Relaxed structures: SrZrO3/AgNbO3 on PrScO3(001)

Each layer is strained to the substrate's lattice, and an alloy is one ordered cell. In a superlattice, the layers' middles were held while the interfaces relaxed.

A superlattice of the two layers (Ag11Nb11O72Sr13Zr13), relaxed in r2SCAN:
120
Lattice="5.708 0 0 0 5.708 0 0 0 48.3576" pbc="T T T"
Zr 2.868 2.853 0.011
Nb 0.019 5.697 -0.002
O 4.127 1.091 0.138
O 4.553 4.028 0.127
Ag 5.702 2.769 1.914
Ag 2.853 5.599 1.922
O 0.407 5.693 1.925
O 2.409 2.869 2.019
O 4.428 1.533 3.591
O 4.161 4.39 3.595
Nb 2.883 2.555 3.875
Nb 5.687 5.425 3.881
O 1.637 1.196 4.159
O 1.222 4.076 4.167
O 5.339 0.044 5.803
Ag 0.02 2.729 5.849
O 3.219 2.908 5.81
Ag 2.832 5.576 5.849
O 1.427 1.427 7.497
O 1.427 4.281 7.497
Nb 0 0 7.746
Nb 2.854 2.854 7.746
O 4.281 1.427 7.994
O 4.281 4.281 7.994
O 0.375 0 9.682
Ag 2.883 0 9.682
O 2.479 2.854 9.682
Ag 5.679 2.854 9.682
O 4.281 1.427 11.37
O 4.281 4.281 11.37
Nb 0 0 11.619
Nb 2.854 2.854 11.619
O 1.427 1.427 11.867
O 1.427 4.281 11.867
Ag 2.825 0 13.555
O 5.333 0 13.555
Ag 0.029 2.854 13.555
O 3.229 2.854 13.555
O 1.557 1.281 15.206
O 1.294 4.134 15.24
Nb 0.025 0.243 15.483
Nb 2.832 3.091 15.484
O 4.481 1.605 15.734
O 4.083 4.452 15.748
Ag 2.845 0.13 17.367
O 2.501 2.699 17.402
Ag 0.032 2.979 17.392
O 0.352 5.64 17.412
O 4.398 4.1 19.046
O 4.132 1.193 19.191
Nb 2.895 3.034 19.334
Nb 5.699 0.161 19.36
O 1.639 4.408 19.563
O 1.282 1.494 19.656
O 3.224 2.804 21.243
O 5.392 5.463 21.242
Sr 2.847 0.196 21.349
Ag 0.008 2.95 21.454
O 1.183 1.68 23.047
O 1.776 4.616 23.195
Zr 2.851 2.862 23.379
Zr 0.022 5.667 23.378
O 4.041 1.175 23.594
O 4.498 4.075 23.782
O 0.376 0.12 25.445
Sr 5.683 2.671 25.447
O 2.478 2.879 25.446
Sr 2.901 5.544 25.435
O 4.547 4.013 27.234
O 4.027 1.159 27.257
Zr 2.858 2.845 27.535
Zr 0.006 5.703 27.535
O 1.172 1.681 27.847
O 1.696 4.538 27.811
Sr 2.829 0.163 29.614
O 3.232 2.764 29.622
Sr 0.026 3.017 29.62
O 5.336 5.606 29.62
O 1.163 1.691 31.414
O 1.691 4.545 31.414
Zr 0 0 31.707
Zr 2.854 2.854 31.707
O 4.017 1.163 32.001
O 4.545 4.017 32.001
O 0.379 0.093 33.788
Sr 5.683 2.686 33.788
O 2.475 2.947 33.788
Sr 2.879 5.54 33.788
O 4.017 1.163 35.576
O 4.545 4.017 35.576
Zr 0 0 35.87
Zr 2.854 2.854 35.87
O 1.163 1.691 36.163
O 1.691 4.545 36.163
Sr 2.829 0.168 37.951
O 3.233 2.761 37.951
Sr 0.025 3.022 37.951
O 5.329 5.615 37.951
O 1.161 1.684 39.75
O 1.695 4.539 39.749
Zr 2.858 2.845 40.037
Zr 5.707 5.699 40.035
O 4.014 1.147 40.329
O 4.552 4.002 40.329
O 0.367 0.068 42.128
Sr 5.689 2.672 42.129
O 2.492 2.926 42.123
Sr 2.879 5.523 42.127
O 4.013 1.122 43.936
O 4.556 3.982 43.945
Zr 2.854 2.82 44.211
Zr 0.01 5.678 44.208
O 1.154 1.67 44.48
O 1.701 4.522 44.486
Sr 2.848 0.109 46.303
O 3.211 2.725 46.29
Sr 0.021 2.974 46.305
O 5.37 5.598 46.324
O 1.259 1.444 47.964
O 1.536 4.379 47.951
